Relaxed structures: Cmce Bi2TeO6(010) on Immm Rb2PtS2(001)

2 cells of Bi2TeO6(010) on 2 of Rb2PtS2(001), with [101] along [010]; the film is strained by −4.0% and −4.4% in the plane and +4.2% along its normal. The learned potential PET-MAD placed the film on the substrate, for up to three pairs of terminations. DFT then relaxed up to 6 Å on each side of the interface, with the rest of the substrate held and the rest of the film rigid, and the same atoms of each slab alone.

The interface (24 Bi, 72 O, 10 Pt, 20 Rb, 20 S and 12 Te atoms), relaxed in r2SCAN+rVV10:
158
Lattice="0 7.2623 0 -7.283 0 0 0 0 64" pbc="T T F"
Rb -5.463 3.635 6.577
Rb -1.821 3.635 6.577
Pt -5.469 0.001 8.24
Pt -1.827 0.001 8.24
S -3.646 1.522 8.239
S -0.005 1.522 8.239
S -3.649 5.741 8.239
S -0.008 5.741 8.239
Rb -5.469 3.631 10.195
Rb -1.827 3.631 10.195
Rb -7.282 7.261 11.274
Rb -3.64 7.261 11.274
S -5.462 2.104 13.174
S -1.821 2.104 13.174
Pt -3.642 3.631 13.174
Pt 0 3.631 13.174
S -5.462 5.158 13.174
S -1.821 5.158 13.174
Rb -3.642 0 15.051
Rb 0 0 15.051
Rb -5.462 3.631 16.192
Rb -1.821 3.631 16.192
Pt -5.462 0 18.07
Pt -1.821 0 18.07
S -3.642 1.527 18.07
S 0 1.527 18.07
S -3.642 5.736 18.07
S 0 5.736 18.07
Rb -5.462 3.631 19.947
Rb -1.821 3.631 19.947
Rb -3.642 0 21.088
Rb 0 0 21.088
S -5.462 2.104 22.965
S -1.821 2.104 22.965
Pt -3.642 3.631 22.965
Pt 0 3.631 22.965
S -5.462 5.158 22.965
S -1.821 5.158 22.965
Rb -7.282 0.005 24.866
Rb -3.64 0.007 24.856
Rb -5.462 3.642 25.988
Rb -1.813 3.646 26.003
Pt -5.459 0.023 27.886
Pt -1.817 0.019 27.882
S -3.635 1.525 27.866
S 0 1.526 27.881
S -7.279 5.778 27.901
S -3.64 5.777 27.873
Rb -5.438 3.655 29.647
Rb -1.84 3.671 29.731
O -1.222 1.912 31.903
O -3.726 3.33 31.868
O -5.816 5.137 32.026
O -1.165 5.083 32.491
Bi -7.166 6.767 32.586
Bi -3.025 1.634 32.895
Bi -3.943 5.062 33.042
Bi -0.056 3.388 33.063
O -1.345 0.183 34.263
O -2.059 3.055 34.255
O -4.885 3.609 34.312
O -5.721 6.583 34.277
O -7.25 3.938 35.524
O -3.617 0.334 35.557
O -5.956 1.659 35.623
O -2.308 5.267 35.614
Te -5.425 3.464 36.123
Te -1.808 3.484 36.136
Te -5.445 7.126 36.091
Te -1.804 7.103 36.08
O -4.965 5.298 36.535
O -1.337 1.675 36.556
O -3.618 2.993 36.595
O -7.271 6.635 36.56
O -5.141 0.224 37.943
O -5.834 3.23 37.941
O -1.499 3.855 37.943
O -2.192 6.862 37.941
Bi -3.668 1.718 39.076
Bi -0.011 1.73 39.076
Bi -0.027 5.349 39.076
Bi -3.653 5.361 39.076
O -5.481 1.726 40.316
O -0.021 3.541 40.323
O -1.839 5.357 40.316
O -3.663 7.172 40.323
O -1.841 1.726 40.518
O -3.662 3.543 40.53
O -5.483 5.357 40.518
O -0.021 7.174 40.53
Bi -1.852 3.528 41.772
Bi -5.476 3.551 41.771
Bi -5.494 7.159 41.772
Bi -1.835 7.183 41.771
O -0.376 1.401 42.908
O -3.307 2.037 42.906
O -4.018 5.033 42.908
O -6.949 5.668 42.906
O -5.483 1.738 44.169
O -0.037 3.537 44.186
O -1.842 5.369 44.169
O -3.679 7.168 44.186
Te -3.663 1.724 44.713
Te -0.021 1.723 44.716
Te -3.663 5.354 44.716
Te -0.021 5.355 44.713
O -3.635 3.539 45.245
O -7.276 7.17 45.245
O -1.843 1.695 45.26
O -5.484 5.326 45.26
O -4.013 1.415 46.529
O -6.962 2.039 46.531
O -0.372 5.046 46.529
O -3.32 5.67 46.531
Bi -5.489 3.533 47.664
Bi -1.832 3.545 47.664
Bi -5.473 7.177 47.664
Bi -1.848 7.165 47.664
O -5.484 1.725 48.911
O -0.019 3.541 48.905
O -1.842 5.356 48.911
O -3.66 7.172 48.905
O -1.841 1.727 49.118
O -3.662 3.541 49.106
O -5.483 5.358 49.118
O -0.021 7.172 49.106
Bi -3.655 1.736 50.359
Bi -0.032 1.712 50.361
Bi -3.673 5.344 50.361
Bi -0.014 5.367 50.359
O -1.487 0.222 51.494
O -2.197 3.217 51.496
O -5.128 3.853 51.494
O -5.838 6.848 51.496
O -3.711 0.424 52.777
O -6.007 1.772 52.79
O -0.069 4.055 52.777
O -2.366 5.404 52.79
Te -5.544 3.585 53.323
Te -1.892 3.602 53.323
Te -5.534 7.233 53.323
Te -1.902 7.216 53.323
O -1.447 1.791 53.894
O -3.729 3.148 53.909
O -5.088 5.422 53.894
O -0.087 6.779 53.909
O -5.199 0.581 55.08
O -6.161 3.262 55.079
O -1.557 4.212 55.08
O -2.519 6.893 55.079
Bi -3.588 1.379 56.477
Bi -6.938 1.656 56.495
Bi -7.23 5.01 56.477
Bi -3.297 5.287 56.495
O -5.208 2.275 57.413
O -0.553 3.284 57.413
O -1.567 5.906 57.413
O -4.194 6.915 57.413

The strained slab of Cmce Bi2TeO6(010) alone (24 Bi, 72 O and 12 Te atoms), relaxed in r2SCAN+rVV10:
108
Lattice="0 7.2623 0 -7.283 0 0 0 0 40.32" pbc="T T F"
O -1.248 1.887 7.433
O -3.814 3.294 7.42
O -5.866 5.194 7.549
O -1.208 5.178 8.089
Bi -7.184 6.83 8.169
Bi -3.044 1.659 8.41
Bi -0.053 3.466 8.41
Bi -3.963 5.048 8.479
O -1.347 0.211 9.83
O -2.068 3.081 9.788
O -4.936 3.651 9.837
O -5.721 6.607 9.829
O -3.618 0.336 11.107
O -7.258 3.947 11.056
O -5.946 1.668 11.154
O -2.304 5.283 11.152
Te -5.439 3.482 11.63
Te -1.806 3.494 11.634
Te -5.446 7.136 11.615
Te -1.807 7.114 11.607
O -1.365 1.691 12.097
O -3.623 3.031 12.108
O -4.993 5.311 12.079
O -7.276 6.666 12.099
O -5.141 0.229 13.446
O -5.834 3.236 13.445
O -1.499 3.86 13.446
O -2.192 6.867 13.445
Bi -3.668 1.723 14.58
Bi -0.011 1.735 14.579
Bi -3.653 5.367 14.579
Bi -0.027 5.354 14.58
O -5.481 1.731 15.82
O -0.021 3.546 15.827
O -1.839 5.362 15.82
O -3.663 7.177 15.827
O -1.841 1.731 16.022
O -3.662 3.548 16.034
O -5.483 5.362 16.022
O -0.021 7.179 16.034
Bi -1.852 3.534 17.276
Bi -5.476 3.557 17.275
Bi -5.494 7.165 17.276
Bi -1.835 7.188 17.275
O -0.376 1.407 18.412
O -3.307 2.043 18.41
O -4.018 5.038 18.412
O -6.949 5.674 18.41
O -5.483 1.744 19.673
O -0.037 3.543 19.69
O -1.842 5.375 19.673
O -3.678 7.174 19.69
Te -3.663 1.729 20.217
Te -0.021 1.728 20.22
Te -3.663 5.359 20.22
Te -0.021 5.36 20.217
O -3.634 3.544 20.749
O -7.276 7.175 20.749
O -1.843 1.7 20.764
O -5.484 5.331 20.764
O -4.013 1.42 22.033
O -6.962 2.045 22.035
O -0.371 5.051 22.033
O -3.32 5.676 22.035
Bi -5.489 3.539 23.168
Bi -1.832 3.551 23.168
Bi -5.473 7.182 23.168
Bi -1.847 7.17 23.168
O -5.484 1.731 24.415
O -0.018 3.547 24.409
O -1.842 5.362 24.415
O -3.66 7.178 24.409
O -1.841 1.733 24.622
O -3.662 3.547 24.61
O -5.483 5.364 24.622
O -0.02 7.178 24.61
Bi -3.655 1.741 25.863
Bi -0.031 1.718 25.864
Bi -3.673 5.349 25.864
Bi -0.014 5.372 25.863
O -1.486 0.227 26.998
O -2.197 3.223 27
O -5.128 3.858 26.998
O -5.838 6.854 27
O -3.711 0.43 28.281
O -6.007 1.778 28.294
O -0.069 4.061 28.281
O -2.366 5.409 28.294
Te -5.544 3.591 28.827
Te -1.892 3.608 28.827
Te -5.534 7.239 28.827
Te -1.902 7.222 28.827
O -1.447 1.796 29.398
O -3.729 3.153 29.413
O -5.088 5.427 29.398
O -0.087 6.784 29.413
O -5.199 0.586 30.583
O -6.161 3.267 30.583
O -1.557 4.217 30.583
O -2.519 6.899 30.583
Bi -3.588 1.384 31.981
Bi -6.938 1.661 31.999
Bi -7.23 5.016 31.981
Bi -3.297 5.293 31.999
O -5.208 2.281 32.916
O -0.553 3.289 32.917
O -1.567 5.912 32.916
O -4.194 6.921 32.917
